Relaxed structures from a DFT study of F on O's site next to interstitial H in HfO2 (P21/c)

They can include metastable forms and reference structures, such as a clean host or a free molecule. Learned potentials proposed many of the starting structures, and made any amorphous part.

A periodic cell (FHHf48O95, charge +1, net moment 1 μB), relaxed in HSE06:
145
Lattice="-4.2489 10.3633 -5.2169 4.2489 10.3633 5.2169 11.0918 -5.1816 -5.2374" pbc="T T T"
Hf 7.677 5.323 -8.901
O 6.129 6.491 -7.946
O 6.654 3.851 -7.743
O 6.644 8.984 -7.722
O 8.465 0.859 -7.042
O 3.347 6.039 -7.029
O 8.456 6.091 -7.043
O 8.483 11.209 -7.013
Hf 5.035 4.932 -6.755
Hf 5.08 10.139 -6.756
Hf 7.306 2.375 -6.312
Hf 7.163 7.486 -6.31
Hf 2.181 7.56 -6.314
O 9.025 3.472 -6.063
O 9.038 -1.735 -6.042
O 3.893 3.44 -6.026
O -1.191 8.647 -6.019
O 3.919 8.627 -6.034
F 8.949 8.661 -6.045
O 10.847 1.261 -5.352
O 10.867 11.633 -5.352
O 10.91 -3.934 -5.336
O 5.738 1.25 -5.346
O 5.701 6.409 -5.341
O 0.613 6.45 -5.335
O 10.81 6.46 -5.343
O 0.63 11.63 -5.337
O 5.746 11.591 -5.339
O 6.214 3.918 -5.14
O 1.11 9.115 -5.11
O 6.224 9.076 -5.114
O 8.042 6.918 -4.461
O 8.051 1.726 -4.437
O 2.925 6.905 -4.422
O 2.942 12.069 -4.437
O 8.044 12.072 -4.431
O -2.239 12.25 -4.275
Hf 9.75 -2.379 -4.158
Hf 9.77 2.81 -4.159
Hf 9.744 13.152 -4.162
Hf -0.278 13.309 -4.184
Hf 4.647 2.805 -4.138
Hf 9.785 7.94 -4.071
Hf -0.455 7.995 -4.134
Hf 4.628 7.995 -4.122
Hf 4.645 13.163 -4.144
Hf 6.875 0.207 -3.716
Hf 11.985 0.22 -3.7
Hf 1.762 5.401 -3.704
Hf 6.875 5.381 -3.703
Hf 11.996 5.383 -3.709
Hf 1.752 10.595 -3.699
Hf 6.866 10.566 -3.702
Hf 11.976 10.582 -3.719
H -2.557 13.007 -3.744
Hf 6.852 15.75 -3.704
O 8.6 9.481 -3.454
O -1.636 9.562 -3.453
O 8.604 -0.871 -3.445
O 3.468 4.307 -3.412
O 8.604 4.323 -3.444
O 3.463 9.49 -3.409
O 3.483 14.669 -3.429
O 8.582 14.659 -3.425
O 5.307 1.329 -2.738
O 10.432 1.327 -2.738
O 0.189 6.517 -2.722
O 5.316 6.519 -2.738
O 10.426 6.514 -2.72
O 0.208 11.738 -2.716
O 5.303 11.694 -2.728
O 10.417 11.698 -2.743
O 5.299 16.883 -2.731
O 5.796 3.846 -2.552
O 5.79 -1.333 -2.508
O 10.904 3.844 -2.517
O 0.663 3.854 -2.505
O 0.648 9.036 -2.501
O 5.78 9.035 -2.505
O 10.904 9.016 -2.512
O 0.729 14.243 -2.48
O 5.784 14.208 -2.502
O 7.632 0.842 -1.839
O 7.629 6.05 -1.831
O 12.733 6.043 -1.817
O 2.504 6.06 -1.813
O 2.503 11.242 -1.807
O 7.612 11.227 -1.82
O 2.491 16.429 -1.821
O 2.484 0.87 -1.741
Hf -0.829 15.424 -1.581
Hf 4.232 -0.203 -1.522
Hf 9.332 4.948 -1.53
Hf -0.905 4.98 -1.527
Hf 4.235 4.983 -1.521
Hf -0.9 10.18 -1.535
Hf 4.216 10.155 -1.526
Hf 9.332 10.153 -1.539
Hf 4.204 15.335 -1.543
Hf 1.318 2.419 -1.135
Hf 6.459 2.363 -1.128
Hf 11.541 2.372 -1.096
Hf 11.557 7.549 -1.084
Hf 1.322 7.557 -1.091
Hf 6.452 7.559 -1.103
Hf 1.32 12.734 -1.091
Hf 6.419 12.731 -1.092
Hf 1.356 17.936 -1.085
O 8.215 3.409 -0.852
O 13.272 3.449 -0.832
O 3.069 3.461 -0.797
O 8.17 8.648 -0.822
O 3.031 8.653 -0.799
O 3.023 13.839 -0.8
O 9.988 6.426 -0.12
O 4.879 6.488 -0.136
O 4.856 11.629 -0.114
O 5.565 3.916 0
O 0.257 3.922 0.117
O 10.482 3.912 0.103
O 0.24 9.121 0.107
O 5.354 9.13 0.106
O 10.475 9.099 0.096
O 0.121 14.292 0.083
O 5.342 14.294 0.104
O 0.228 19.462 0.113
O 2.078 6.88 0.806
O 7.178 6.923 0.785
O 12.302 6.887 0.79
O 2.042 12.096 0.805
O 7.167 12.084 0.812
O 2.062 17.287 0.821
Hf 3.791 7.996 1.062
Hf 8.89 7.991 1.076
Hf 3.775 13.175 1.069
Hf 5.989 5.391 1.481
Hf 6.005 10.577 1.528
O 2.62 9.5 1.802
O 7.724 9.507 1.811
O 2.597 14.681 1.799
O 2.518 4.199 1.916
O 4.405 6.516 2.505
O 4.439 11.709 2.496
O 4.923 9.025 2.718
Hf 3.359 10.145 3.695

A periodic cell (FHHf48O95, charge -2), relaxed in HSE06:
145
Lattice="-4.2489 10.3633 -5.2169 4.2489 10.3633 5.2169 11.0918 -5.1816 -5.2374" pbc="T T T"
Hf 7.744 5.397 -8.925
O 6.168 6.51 -7.961
O 6.649 3.85 -7.733
O 6.648 9.023 -7.724
O 8.477 0.86 -7.04
O 8.474 6.049 -7.042
O 3.364 6.056 -7.034
O 8.465 11.222 -7.026
Hf 5.087 4.966 -6.757
Hf 5.086 10.152 -6.757
Hf 7.311 2.367 -6.324
Hf 2.189 7.56 -6.303
Hf 7.311 7.554 -6.306
O 9.028 3.414 -6.051
O 9.076 8.562 -6.061
O 9.018 -1.721 -6.026
O 3.922 3.458 -6.035
O 3.906 8.648 -6.033
O -1.209 8.659 -6.015
O 10.846 -3.925 -5.36
O 5.707 6.432 -5.36
O 5.741 11.634 -5.36
O 10.828 11.672 -5.359
O 10.853 1.198 -5.342
O 5.732 1.25 -5.348
O 0.623 6.443 -5.327
O 0.628 11.623 -5.319
O 6.222 3.927 -5.115
O 1.107 9.11 -5.109
O 6.211 9.132 -5.136
F 9.825 5.658 -4.828
O 8.046 1.677 -4.453
O 2.955 12.061 -4.459
O 2.94 6.903 -4.422
O -2.172 12.069 -4.418
O 8.034 12.128 -4.435
O 7.894 7.037 -4.342
Hf 9.765 -2.386 -4.152
Hf 9.809 7.909 -4.164
Hf 9.769 13.185 -4.161
Hf 4.66 2.807 -4.142
Hf 9.739 2.811 -4.137
Hf -0.456 7.993 -4.13
Hf 4.669 7.989 -4.148
Hf -0.455 13.175 -4.108
Hf 4.649 13.167 -4.132
Hf 11.912 5.463 -3.842
Hf 6.868 0.207 -3.715
Hf 11.983 0.207 -3.715
Hf 1.765 5.401 -3.694
Hf 6.867 5.407 -3.688
Hf 1.775 10.602 -3.667
Hf 6.912 10.578 -3.72
Hf 11.979 10.583 -3.723
Hf 6.863 15.763 -3.699
O 8.661 9.581 -3.477
O 8.583 -0.889 -3.42
O 3.476 4.306 -3.421
O -1.633 9.481 -3.394
O 3.483 9.479 -3.434
O 3.469 14.67 -3.401
O 8.585 14.682 -3.426
O 8.463 4.188 -3.32
O 5.309 1.33 -2.731
O 10.417 1.33 -2.746
O 0.189 6.52 -2.719
O 5.288 6.512 -2.727
O 10.37 6.52 -2.655
O 0.159 11.71 -2.687
O 5.345 11.699 -2.746
O 10.427 11.713 -2.742
O 5.307 16.892 -2.721
O 5.788 -1.333 -2.501
O 5.758 3.842 -2.495
O 0.683 3.856 -2.489
O 10.855 3.856 -2.515
O 0.701 9.025 -2.501
O 5.802 9.027 -2.52
O 10.917 9.017 -2.518
O 0.659 14.224 -2.508
O 5.784 14.216 -2.503
O 12.725 6.091 -1.895
O 2.617 11.313 -1.907
O 2.523 0.878 -1.814
O 7.623 0.882 -1.836
O 2.505 6.039 -1.812
O 7.593 6.039 -1.796
O 7.627 11.228 -1.815
O 2.505 16.443 -1.817
Hf 9.342 10.141 -1.564
Hf 4.22 10.165 -1.552
Hf 4.227 -0.213 -1.521
Hf -0.902 4.952 -1.52
Hf 4.214 4.961 -1.52
Hf 9.324 4.956 -1.526
Hf -0.858 10.137 -1.507
Hf -0.881 15.322 -1.513
Hf 4.206 15.325 -1.517
Hf 1.329 2.369 -1.084
Hf 6.444 2.376 -1.092
Hf 11.547 2.39 -1.118
Hf 1.316 7.548 -1.073
Hf 11.545 7.543 -1.114
Hf 6.434 7.558 -1.095
Hf 6.451 12.738 -1.102
Hf 1.314 17.936 -1.089
Hf 1.285 12.706 -0.97
O 3.043 3.462 -0.792
O 8.136 3.473 -0.765
O 13.257 3.491 -0.833
O 3.047 8.645 -0.82
O 8.163 8.636 -0.832
O 3.053 13.875 -0.764
H 0.783 10.879 -0.613
O 4.877 6.431 -0.117
O 9.978 6.433 -0.095
O 4.915 11.62 -0.133
O 0.247 3.895 0.123
O 5.355 3.919 0.115
O 10.46 3.928 0.105
O 5.361 9.106 0.107
O 10.465 9.1 0.099
O 5.403 14.298 0.101
O 0.276 14.396 0.076
O 0.239 19.484 0.108
O 0.261 8.931 0.151
O 2.096 6.862 0.796
O 7.181 6.905 0.796
O 12.304 6.879 0.772
O 2.217 12.031 0.787
O 7.201 12.081 0.793
O 2.07 17.269 0.795
Hf 3.771 8.011 1.077
Hf 8.898 7.983 1.072
Hf 3.804 13.19 1.068
Hf 5.996 5.393 1.532
Hf 6.014 10.583 1.512
O 2.596 4.297 1.817
O 2.604 9.506 1.771
O 7.73 9.491 1.801
O 2.606 14.671 1.819
O 4.434 6.527 2.497
O 4.476 11.706 2.496
O 4.918 9.041 2.713
Hf 3.318 10.172 3.643

A periodic cell (FHHf48O95, charge -1, net moment 1 μB), relaxed in HSE06:
145
Lattice="-4.2489 10.3633 -5.2169 4.2489 10.3633 5.2169 11.0918 -5.1816 -5.2374" pbc="T T T"
Hf 7.702 5.43 -8.786
H 7.903 7.38 -8.38
O 5.964 6.44 -7.912
O 6.627 3.842 -7.722
O 6.595 9.083 -7.721
O 8.463 0.832 -7.028
O 3.306 6.024 -6.998
O 8.49 11.23 -7.045
O 8.345 5.804 -6.823
Hf 5.051 4.965 -6.717
Hf 5.076 10.148 -6.748
Hf 7.329 7.533 -6.415
Hf 7.306 2.367 -6.315
Hf 2.172 7.57 -6.298
O 9.041 8.599 -6.076
O 9.06 -1.737 -6.022
O 9.067 3.344 -6.043
O 3.887 3.441 -6.011
O 3.893 8.645 -6.03
O -1.231 8.683 -5.998
O 5.735 1.244 -5.35
O 0.653 11.638 -5.361
O 5.761 11.628 -5.358
O 10.973 -3.891 -5.32
O 10.864 1.23 -5.343
O 0.613 6.447 -5.333
O 5.725 6.437 -5.327
O 10.846 6.426 -5.314
O 10.854 11.625 -5.348
O 6.213 3.911 -5.113
O 1.081 9.128 -5.108
O 6.215 9.11 -5.131
F -1.88 11.759 -4.634
O 3.029 12.042 -4.5
O 8.037 1.716 -4.42
O 2.927 6.909 -4.411
O 8.029 6.94 -4.417
O 8.057 12.078 -4.445
Hf 9.756 7.972 -4.156
Hf 4.662 13.173 -4.161
Hf 9.82 -2.393 -4.121
Hf 4.649 2.795 -4.14
Hf 9.766 2.787 -4.138
Hf -0.471 8.02 -4.117
Hf 4.657 8.001 -4.149
Hf -0.294 13.169 -4.103
Hf 9.763 13.182 -4.143
Hf 6.879 0.2 -3.716
Hf 12.016 0.196 -3.711
Hf 1.757 5.409 -3.71
Hf 6.878 5.416 -3.729
Hf 11.997 5.4 -3.705
Hf 6.875 10.577 -3.727
Hf 11.98 10.573 -3.717
Hf 1.73 10.662 -3.674
Hf 6.876 15.764 -3.698
O 8.608 4.327 -3.454
O 8.583 -0.894 -3.436
O 3.459 4.289 -3.405
O -1.673 9.483 -3.364
O 3.477 9.511 -3.425
O 8.606 9.509 -3.449
O 8.552 14.639 -3.399
O 3.477 14.679 -3.425
O 5.309 1.327 -2.743
O 10.434 1.341 -2.739
O 0.188 6.506 -2.725
O 5.299 6.514 -2.726
O 10.438 6.521 -2.724
O 5.309 11.696 -2.742
O 10.425 11.699 -2.741
O 5.292 16.889 -2.737
O 0.003 11.658 -2.649
O 5.778 -1.33 -2.506
O 0.677 3.842 -2.514
O 5.784 3.847 -2.512
O 10.91 3.857 -2.509
O 0.665 9.011 -2.49
O 5.793 9.025 -2.514
O 10.905 9.025 -2.511
O 5.777 14.21 -2.506
O 0.691 14.271 -2.482
O 2.519 0.912 -1.873
O 7.625 0.877 -1.856
O 2.496 6.036 -1.808
O 7.621 6.057 -1.83
O 12.76 6.067 -1.822
O 2.474 11.216 -1.796
O 7.618 11.233 -1.835
O 2.515 16.45 -1.814
Hf 4.206 10.14 -1.555
Hf 9.334 10.146 -1.551
Hf 4.219 -0.207 -1.532
Hf -0.898 4.967 -1.52
Hf 4.219 4.953 -1.526
Hf 9.346 4.979 -1.548
Hf -0.897 10.11 -1.474
Hf -0.894 15.323 -1.523
Hf 4.221 15.334 -1.536
Hf 1.333 2.414 -1.164
Hf 6.474 2.371 -1.115
Hf 11.562 2.379 -1.109
Hf 1.324 7.549 -1.09
Hf 6.436 7.553 -1.107
Hf 11.574 7.56 -1.089
Hf 1.302 12.737 -1.121
Hf 6.432 12.729 -1.107
Hf 1.322 17.935 -1.068
O 3.058 3.439 -0.765
O 8.181 3.473 -0.841
O 13.278 3.476 -0.821
O 3.041 8.635 -0.808
O 8.156 8.647 -0.825
O 3.032 13.831 -0.823
O 4.872 6.435 -0.118
O 9.995 6.444 -0.126
O 4.864 11.617 -0.133
O 0.294 3.909 0.105
O 5.409 3.943 0.097
O 10.481 3.935 0.093
O 0.252 9.093 0.132
O 5.351 9.1 0.098
O 10.471 9.096 0.093
O 0.232 14.289 0.111
O 5.345 14.293 0.1
O 0.222 19.502 0.142
O 2.076 6.9 0.804
O 7.191 6.907 0.777
O 12.322 6.885 0.785
O 2.074 12.076 0.782
O 7.181 12.064 0.773
O 2.068 17.266 0.812
Hf 3.786 7.992 1.084
Hf 8.903 7.99 1.068
Hf 3.769 13.168 1.052
Hf 6.021 5.422 1.523
Hf 6.007 10.576 1.501
O 2.647 4.291 1.798
O 2.627 9.496 1.821
O 7.717 9.479 1.8
O 2.614 14.671 1.803
O 4.447 6.54 2.498
O 4.44 11.71 2.485
O 4.93 9.048 2.732
Hf 3.381 10.157 3.716

A periodic cell (FHHf48O95, charge +2), relaxed in HSE06:
145
Lattice="-4.2489 10.3633 -5.2169 4.2489 10.3633 5.2169 11.0918 -5.1816 -5.2374" pbc="T T T"
Hf 7.665 5.307 -8.895
O 6.128 6.491 -7.944
O 6.65 3.848 -7.736
O 6.673 8.984 -7.735
O 8.467 0.86 -7.044
O 3.346 6.035 -7.028
O 8.457 6.087 -7.045
O 8.495 11.198 -7.031
Hf 5.088 10.141 -6.759
Hf 5.033 4.93 -6.749
Hf 7.303 2.37 -6.308
Hf 7.167 7.483 -6.313
Hf 2.19 7.563 -6.317
O 9.021 3.47 -6.056
F 8.968 8.649 -6.082
O 9.044 -1.734 -6.043
O 3.897 3.433 -6.025
O -1.191 8.649 -6.021
O 3.925 8.63 -6.039
O 10.854 1.255 -5.35
O 10.82 6.457 -5.351
O 10.871 11.632 -5.36
O 10.913 -3.936 -5.336
O 5.738 1.248 -5.343
O 5.703 6.411 -5.339
O 0.619 6.453 -5.334
O 0.613 11.646 -5.329
O 5.737 11.602 -5.343
O 6.213 3.917 -5.124
O 1.111 9.125 -5.117
O 6.229 9.081 -5.126
O 8.047 6.917 -4.465
O 8.054 1.723 -4.434
O 2.926 6.913 -4.422
O 2.92 12.097 -4.421
O 8.044 12.067 -4.443
O -2.241 12.235 -4.275
Hf 9.75 -2.38 -4.16
Hf 9.77 2.809 -4.157
Hf 9.74 13.147 -4.162
Hf 4.649 2.798 -4.136
Hf 9.791 7.938 -4.08
Hf -0.455 7.998 -4.135
Hf 4.633 7.993 -4.129
Hf -0.296 13.222 -4.146
Hf 4.657 13.158 -4.141
H -2.605 12.989 -3.779
Hf 6.879 0.211 -3.713
Hf 11.99 0.224 -3.718
Hf 1.759 5.407 -3.709
Hf 6.879 5.385 -3.7
Hf 11.999 5.381 -3.713
Hf 1.764 10.578 -3.695
Hf 6.871 10.563 -3.707
Hf 11.981 10.582 -3.72
Hf 6.859 15.751 -3.708
O 8.605 9.479 -3.467
O -1.638 9.56 -3.451
O 8.61 -0.865 -3.436
O 3.473 4.311 -3.42
O 8.599 4.317 -3.433
O 3.473 9.5 -3.418
O 3.503 14.691 -3.433
O 8.583 14.658 -3.426
O 5.315 1.333 -2.727
O 10.441 1.323 -2.741
O 0.19 6.522 -2.724
O 5.312 6.518 -2.736
O 10.426 6.512 -2.726
O 0.197 11.731 -2.724
O 5.302 11.69 -2.73
O 10.418 11.696 -2.746
O 5.305 16.886 -2.733
O 5.797 -1.328 -2.513
O 5.792 3.849 -2.515
O 10.903 3.843 -2.518
O 0.665 3.855 -2.511
O 0.651 9.041 -2.503
O 5.783 9.031 -2.51
O 10.908 9.014 -2.521
O 0.714 14.238 -2.525
O 5.787 14.202 -2.505
O 7.627 0.861 -1.821
O 12.735 6.043 -1.823
O 2.5 6.056 -1.817
O 7.626 6.057 -1.826
O 2.492 11.231 -1.802
O 7.615 11.224 -1.828
O 2.506 16.428 -1.815
O 2.486 0.872 -1.745
Hf -0.817 15.428 -1.583
Hf 4.229 -0.205 -1.531
Hf -0.905 4.981 -1.532
Hf 4.219 4.981 -1.547
Hf 9.336 4.956 -1.531
Hf -0.909 10.167 -1.527
Hf 4.221 10.155 -1.526
Hf 9.336 10.152 -1.547
Hf 4.231 15.337 -1.529
Hf 1.313 2.418 -1.148
Hf 6.466 2.372 -1.117
Hf 11.549 2.37 -1.104
Hf 1.322 7.561 -1.094
Hf 6.45 7.568 -1.106
Hf 11.564 7.55 -1.091
Hf 1.332 12.739 -1.086
Hf 6.428 12.725 -1.093
Hf 1.356 17.944 -1.08
O 8.173 3.448 -0.825
O 13.274 3.445 -0.837
O 3.063 3.461 -0.783
O 3.042 8.644 -0.809
O 8.173 8.648 -0.825
O 3.028 13.84 -0.811
O 9.993 6.431 -0.124
O 4.886 6.45 -0.121
O 4.86 11.624 -0.116
O 0.266 3.916 0.116
O 10.475 3.909 0.096
O 5.407 3.957 0.087
O 0.24 9.115 0.106
O 5.36 9.12 0.103
O 10.486 9.105 0.091
O 0.133 14.291 0.069
O 5.346 14.294 0.1
O 0.227 19.455 0.113
O 2.082 6.886 0.801
O 7.199 6.932 0.786
O 12.303 6.889 0.788
O 2.044 12.1 0.8
O 7.171 12.081 0.811
O 2.065 17.288 0.818
Hf 3.794 7.997 1.061
Hf 8.918 8.004 1.072
Hf 3.778 13.175 1.068
Hf 6.068 5.431 1.501
Hf 6.008 10.575 1.526
O 2.599 4.235 1.844
O 2.624 9.501 1.796
O 7.73 9.506 1.809
O 2.601 14.682 1.794
O 4.437 6.507 2.49
O 4.441 11.709 2.491
O 4.924 9.024 2.717
Hf 3.359 10.145 3.692

A periodic cell (FHHf48O95, charge +1, net moment 1 μB), relaxed in HSE06:
145
Lattice="-4.2489 10.3633 -5.2169 4.2489 10.3633 5.2169 11.0918 -5.1816 -5.2374" pbc="T T T"
Hf 7.662 5.285 -8.869
H 8.411 7.996 -8.089
O 6.152 6.502 -7.956
O 6.646 3.843 -7.733
O 6.599 9.055 -7.729
O 8.486 11.227 -7.066
O 8.47 0.852 -7.039
O 3.355 6.048 -7.039
O 8.455 5.985 -7.027
Hf 5.056 4.966 -6.74
Hf 5.066 10.142 -6.75
Hf 7.3 2.358 -6.307
Hf 2.182 7.558 -6.32
Hf 7.311 7.559 -6.331
O 9.028 3.437 -6.05
O 9.045 -1.741 -6.042
O 3.895 3.459 -6.023
O -1.218 8.648 -6.024
O 3.896 8.641 -6.031
O 9.018 8.66 -6.016
O 10.847 6.424 -5.356
O 10.844 11.603 -5.352
O 10.968 -3.936 -5.321
O 5.73 1.246 -5.344
O 10.849 1.235 -5.35
O 0.616 6.442 -5.343
O 5.728 6.43 -5.344
O 0.62 11.635 -5.34
O 5.728 11.612 -5.35
O 6.212 3.914 -5.123
O 1.095 9.112 -5.12
O 6.212 9.095 -5.121
F -2.05 11.953 -4.459
O 8.037 12.057 -4.451
O 8.042 1.711 -4.434
O 2.93 6.893 -4.433
O 8.049 6.891 -4.441
O 2.923 12.084 -4.428
Hf 9.757 2.803 -4.152
Hf 9.73 13.138 -4.157
Hf 9.759 -2.379 -4.145
Hf 4.644 2.796 -4.143
Hf -0.468 7.983 -4.145
Hf 4.651 7.976 -4.149
Hf 9.761 7.98 -4.147
Hf -0.323 13.213 -4.138
Hf 4.651 13.162 -4.147
Hf 6.862 0.204 -3.716
Hf 11.969 0.219 -3.721
Hf 1.755 5.402 -3.716
Hf 6.869 5.393 -3.715
Hf 11.986 5.385 -3.714
Hf 1.765 10.566 -3.704
Hf 6.86 10.562 -3.709
Hf 11.979 10.568 -3.717
Hf 6.869 15.75 -3.715
O 8.572 -0.885 -3.436
O 3.456 4.289 -3.407
O 8.586 4.304 -3.432
O -1.649 9.5 -3.427
O 3.472 9.483 -3.423
O 8.583 9.48 -3.421
O 3.482 14.677 -3.427
O 8.587 14.658 -3.421
O 5.298 1.327 -2.735
O 10.417 1.336 -2.746
O 0.187 6.507 -2.73
O 5.296 6.503 -2.734
O 10.428 6.508 -2.738
O 0.183 11.708 -2.735
O 5.297 11.687 -2.736
O 10.417 11.696 -2.738
O 5.305 16.875 -2.739
O 5.778 -1.336 -2.513
O 0.668 3.841 -2.517
O 5.775 3.84 -2.508
O 10.898 3.845 -2.519
O 0.661 9.022 -2.509
O 5.779 9.019 -2.509
O 10.9 9.022 -2.519
O 0.687 14.218 -2.515
O 5.786 14.201 -2.513
O 2.492 0.886 -1.805
O 7.608 0.867 -1.833
O 2.495 6.042 -1.821
O 7.614 6.051 -1.826
O 12.747 6.052 -1.83
O 2.489 11.219 -1.815
O 7.614 11.235 -1.829
O 2.507 16.421 -1.815
Hf 4.21 -0.214 -1.537
Hf -0.908 4.967 -1.532
Hf 4.208 4.964 -1.542
Hf 9.331 4.964 -1.542
Hf -0.893 10.132 -1.521
Hf 4.213 10.139 -1.533
Hf 9.326 10.139 -1.544
Hf -0.893 15.328 -1.518
Hf 4.225 15.325 -1.538
Hf 1.299 2.411 -1.169
Hf 6.455 2.366 -1.118
Hf 11.542 2.366 -1.115
Hf 1.322 7.548 -1.093
Hf 11.556 7.548 -1.107
Hf 6.438 7.553 -1.103
Hf 1.324 12.726 -1.087
Hf 6.433 12.728 -1.101
Hf 1.324 17.913 -1.086
O 3.036 3.442 -0.763
O 8.16 3.454 -0.823
O 13.262 3.453 -0.827
O 3.035 8.634 -0.807
O 8.152 8.645 -0.813
O 3.038 13.82 -0.821
O 4.875 6.432 -0.124
O 9.991 6.434 -0.13
O 4.865 11.613 -0.125
O 0.271 3.892 0.114
O 5.379 3.937 0.105
O 10.467 3.916 0.092
O 0.241 9.091 0.11
O 5.346 9.101 0.106
O 10.472 9.096 0.09
O 0.243 14.277 0.103
O 5.346 14.29 0.096
O 0.215 19.438 0.123
O 2.077 6.872 0.789
O 7.188 6.911 0.787
O 12.314 6.876 0.772
O 2.066 12.072 0.789
O 7.173 12.073 0.79
O 2.06 17.264 0.803
Hf 3.784 7.979 1.077
Hf 8.906 7.99 1.069
Hf 3.774 13.166 1.056
Hf 6.034 5.425 1.518
Hf 6.003 10.57 1.512
O 2.593 4.233 1.807
O 2.613 9.481 1.812
O 7.718 9.491 1.801
O 2.611 14.672 1.797
O 4.439 6.508 2.49
O 4.432 11.703 2.486
O 4.918 9.028 2.726
Hf 3.355 10.137 3.696

A periodic cell (FHHf48O95), relaxed in HSE06:
145
Lattice="-4.2489 10.3633 -5.2169 4.2489 10.3633 5.2169 11.0918 -5.1816 -5.2374" pbc="T T T"
Hf 7.686 5.331 -8.907
O 6.133 6.491 -7.948
O 6.658 3.852 -7.746
O 6.624 8.984 -7.716
O 8.465 0.859 -7.045
O 3.355 6.044 -7.033
O 8.46 6.093 -7.045
O 8.483 11.213 -7.018
Hf 5.041 4.932 -6.758
Hf 5.077 10.135 -6.757
Hf 7.309 2.376 -6.314
Hf 7.168 7.489 -6.31
Hf 2.179 7.556 -6.312
O 9.029 3.472 -6.068
O 9.037 -1.735 -6.046
O 3.891 3.451 -6.021
O -1.186 8.642 -6.021
O 3.917 8.626 -6.03
F 8.938 8.676 -6.02
O 5.743 1.251 -5.351
O 10.847 1.263 -5.356
O 10.868 11.629 -5.354
O 10.901 -3.939 -5.338
O 0.613 6.45 -5.337
O 5.704 6.408 -5.344
O 10.805 6.463 -5.342
O 0.639 11.622 -5.34
O 5.759 11.581 -5.343
O 6.216 3.919 -5.146
O 1.113 9.111 -5.108
O 6.224 9.071 -5.108
O 8.044 6.919 -4.462
O 2.963 12.045 -4.452
O 8.054 1.726 -4.442
O 2.93 6.899 -4.422
O 8.051 12.072 -4.434
O -2.243 12.244 -4.284
Hf 9.754 -2.38 -4.16
Hf 9.771 2.812 -4.163
Hf 9.751 13.151 -4.168
Hf -0.272 13.374 -4.228
Hf 4.643 2.821 -4.127
Hf 9.784 7.944 -4.073
Hf -0.449 7.989 -4.136
Hf 4.631 7.994 -4.115
Hf 4.639 13.169 -4.15
Hf 6.873 0.204 -3.721
Hf 11.984 0.216 -3.697
Hf 1.778 5.392 -3.693
Hf 6.87 5.378 -3.698
Hf 11.997 5.387 -3.711
Hf 1.748 10.605 -3.702
Hf 6.866 10.569 -3.703
Hf 11.974 10.582 -3.727
H -2.512 13.004 -3.72
Hf 6.853 15.749 -3.704
O 8.601 -0.877 -3.454
O 8.611 4.326 -3.452
O -1.634 9.557 -3.455
O 3.461 4.295 -3.395
O 3.46 9.481 -3.402
O 8.599 9.482 -3.447
O 3.477 14.658 -3.43
O 8.584 14.657 -3.425
O -1.799 14.495 -3.255
O 5.303 1.327 -2.748
O 10.431 1.325 -2.742
O 0.191 6.513 -2.722
O 5.33 6.528 -2.735
O 10.431 6.517 -2.721
O 0.216 11.733 -2.713
O 5.308 11.7 -2.731
O 10.42 11.701 -2.747
O 5.301 16.882 -2.732
O 5.807 3.851 -2.563
O 5.79 -1.334 -2.506
O 10.91 3.843 -2.52
O 0.659 3.852 -2.503
O 0.65 9.03 -2.502
O 5.783 9.047 -2.505
O 10.905 9.02 -2.513
O 0.749 14.237 -2.466
O 5.788 14.214 -2.503
O 7.638 0.831 -1.857
O 12.733 6.045 -1.817
O 2.504 6.06 -1.797
O 7.648 6.05 -1.839
O 7.618 11.239 -1.822
O 2.518 11.255 -1.816
O 2.48 16.43 -1.826
O 2.478 0.854 -1.74
Hf 4.184 15.337 -1.557
Hf -0.821 15.418 -1.615
Hf 4.235 -0.203 -1.519
Hf 9.337 4.941 -1.533
Hf -0.904 4.979 -1.53
Hf -0.892 10.186 -1.543
Hf 4.219 10.159 -1.528
Hf 9.335 10.159 -1.538
Hf 4.247 4.988 -1.444
Hf 1.319 2.413 -1.132
Hf 6.459 2.353 -1.139
Hf 11.543 2.369 -1.098
Hf 11.556 7.549 -1.083
Hf 1.325 7.555 -1.089
Hf 6.464 7.558 -1.111
Hf 1.313 12.731 -1.099
Hf 6.418 12.74 -1.092
Hf 1.358 17.932 -1.091
O 8.252 3.38 -0.873
O 3.072 3.419 -0.827
O 13.275 3.449 -0.834
O 3.023 8.667 -0.793
O 8.175 8.659 -0.82
O 3.022 13.84 -0.797
O 9.991 6.423 -0.121
O 4.895 6.559 -0.146
O 4.855 11.642 -0.118
O 5.675 3.894 -0.034
O 0.253 3.925 0.113
O 10.494 3.912 0.105
O 0.241 9.126 0.106
O 10.478 9.095 0.095
O 5.355 9.154 0.103
O 0.12 14.293 0.08
O 5.343 14.297 0.105
O 0.232 19.464 0.111
O 2.078 6.879 0.814
O 7.181 6.919 0.774
O 12.305 6.884 0.787
O 2.043 12.095 0.803
O 7.17 12.084 0.809
O 2.063 17.286 0.82
Hf 3.798 8.003 1.06
Hf 8.878 7.984 1.075
Hf 3.776 13.179 1.065
Hf 5.93 5.371 1.45
Hf 6.009 10.582 1.526
O 2.618 9.506 1.803
O 7.725 9.507 1.81
O 2.595 14.681 1.797
O 4.393 6.544 2.52
O 4.438 11.71 2.493
O 4.926 9.032 2.715
Hf 3.361 10.145 3.691
